Relaxed structures: BaMgS2

In BaMgS2, every S atom was replaced by Se or Te. Each began in the structure of BaMgS2, and the atoms and the lattice relaxed within its symmetry.

BaMgS2 (Cmcm), relaxed in r2SCAN (VASP):
{"group": "Cmcm", "cell": {"a": 4.145, "b": 14.16, "c": 7.169}, "sites": [["Ba", "4c", 0, 0.3794, 0.75], ["Mg", "4c", 0, 0.1144, 0.75], ["S", "4a", 0, 0, 0], ["S", "4c", 0, 0.2934, 0.25]]}

BaMgS2 (Cmcm), relaxed in PBEsol+D3 (GPAW):
{"group": "Cmcm", "cell": {"a": 4.098, "b": 13.973, "c": 7.045}, "sites": [["Ba", "4c", 0, 0.3814, 0.75], ["Mg", "4c", 0, 0.1176, 0.75], ["S", "4a", 0, 0, 0], ["S", "4c", 0, 0.2892, 0.25]]}

BaMgS2 (Cmcm), relaxed in SOGGA (VASP):
{"group": "Cmcm", "cell": {"a": 4.108, "b": 13.963, "c": 7.037}, "sites": [["Ba", "4c", 0, 0.3821, 0.75], ["Mg", "4c", 0, 0.1183, 0.75], ["S", "4a", 0, 0, 0], ["S", "4c", 0, 0.2882, 0.25]]}

BaMgS2 (Cmcm), relaxed in LDA (SIESTA):
{"group": "Cmcm", "cell": {"a": 4.113, "b": 13.98, "c": 6.993}, "sites": [["Ba", "4c", 0, 0.3824, 0.75], ["Mg", "4c", 0, 0.1191, 0.75], ["S", "4a", 0, 0, 0], ["S", "4c", 0, 0.2874, 0.25]]}

BaMgSe2 (Cmcm), unstable to distortion according to a learned potential, relaxed in r2SCAN (VASP):
{"group": "Cmcm", "cell": {"a": 4.318, "b": 14.713, "c": 7.501}, "sites": [["Ba", "4c", 0, 0.3813, 0.75], ["Mg", "4c", 0, 0.1166, 0.75], ["Se", "4a", 0, 0, 0], ["Se", "4c", 0, 0.2895, 0.25]]}

BaMgSe2 (Cmcm), unstable to distortion according to a learned potential, relaxed in SOGGA (VASP):
{"group": "Cmcm", "cell": {"a": 4.282, "b": 14.513, "c": 7.348}, "sites": [["Ba", "4c", 0, 0.3842, 0.75], ["Mg", "4c", 0, 0.1208, 0.75], ["Se", "4a", 0, 0, 0], ["Se", "4c", 0, 0.284, 0.25]]}

BaMgSe2 (Cmcm), unstable to distortion according to a learned potential, relaxed in LDA (SIESTA):
{"group": "Cmcm", "cell": {"a": 4.28, "b": 14.537, "c": 7.316}, "sites": [["Ba", "4c", 0, 0.3843, 0.75], ["Mg", "4c", 0, 0.1214, 0.75], ["Se", "4a", 0, 0, 0], ["Se", "4c", 0, 0.2833, 0.25]]}

BaMgTe2 (Cmcm), unstable to distortion according to a learned potential, relaxed in r2SCAN (VASP):
{"group": "Cmcm", "cell": {"a": 4.63, "b": 15.716, "c": 8.138}, "sites": [["Ba", "4c", 0, 0.3848, 0.75], ["Mg", "4c", 0, 0.1201, 0.75], ["Te", "4a", 0, 0, 0], ["Te", "4c", 0, 0.2838, 0.25]]}

BaMgTe2 (Cmcm), unstable to distortion according to a learned potential, relaxed in PBEsol+D3 (GPAW):
{"group": "Cmcm", "cell": {"a": 4.569, "b": 15.429, "c": 7.896}, "sites": [["Ba", "4c", 0, 0.3873, 0.75], ["Mg", "4c", 0, 0.1245, 0.75], ["Te", "4a", 0, 0, 0], ["Te", "4c", 0, 0.2783, 0.25]]}

BaMgTe2 (Cmcm), unstable to distortion according to a learned potential, relaxed in SOGGA (VASP):
{"group": "Cmcm", "cell": {"a": 4.587, "b": 15.457, "c": 7.917}, "sites": [["Ba", "4c", 0, 0.3878, 0.75], ["Mg", "4c", 0, 0.1246, 0.75], ["Te", "4a", 0, 0, 0], ["Te", "4c", 0, 0.2781, 0.25]]}

BaMgTe2 (Cmcm), unstable to distortion according to a learned potential, relaxed in LDA (SIESTA):
{"group": "Cmcm", "cell": {"a": 4.574, "b": 15.487, "c": 7.881}, "sites": [["Ba", "4c", 0, 0.3878, 0.75], ["Mg", "4c", 0, 0.125, 0.75], ["Te", "4a", 0, 0, 0], ["Te", "4c", 0, 0.2775, 0.25]]}

BaMgSe2 (Cmcm), held on the lattice of BaMgS2, relaxed in r2SCAN (VASP):
{"group": "Cmcm", "cell": {"a": 4.145, "b": 14.161, "c": 7.169}, "sites": [["Ba", "4c", 0, 0.3824, 0.75], ["Mg", "4c", 0, 0.1194, 0.75], ["Se", "4a", 0, 0, 0], ["Se", "4c", 0, 0.2857, 0.25]]}

BaMgSe2 (Cmcm), held on the lattice of BaMgS2, relaxed in SOGGA (VASP):
{"group": "Cmcm", "cell": {"a": 4.108, "b": 13.964, "c": 7.035}, "sites": [["Ba", "4c", 0, 0.3853, 0.75], ["Mg", "4c", 0, 0.1233, 0.75], ["Se", "4a", 0, 0, 0], ["Se", "4c", 0, 0.2803, 0.25]]}

BaMgSe2 (Cmcm), held on the lattice of BaMgS2, relaxed in LDA (SIESTA):
{"group": "Cmcm", "cell": {"a": 4.113, "b": 13.981, "c": 6.992}, "sites": [["Ba", "4c", 0, 0.385, 0.75], ["Mg", "4c", 0, 0.1237, 0.75], ["Se", "4a", 0, 0, 0], ["Se", "4c", 0, 0.2803, 0.25]]}
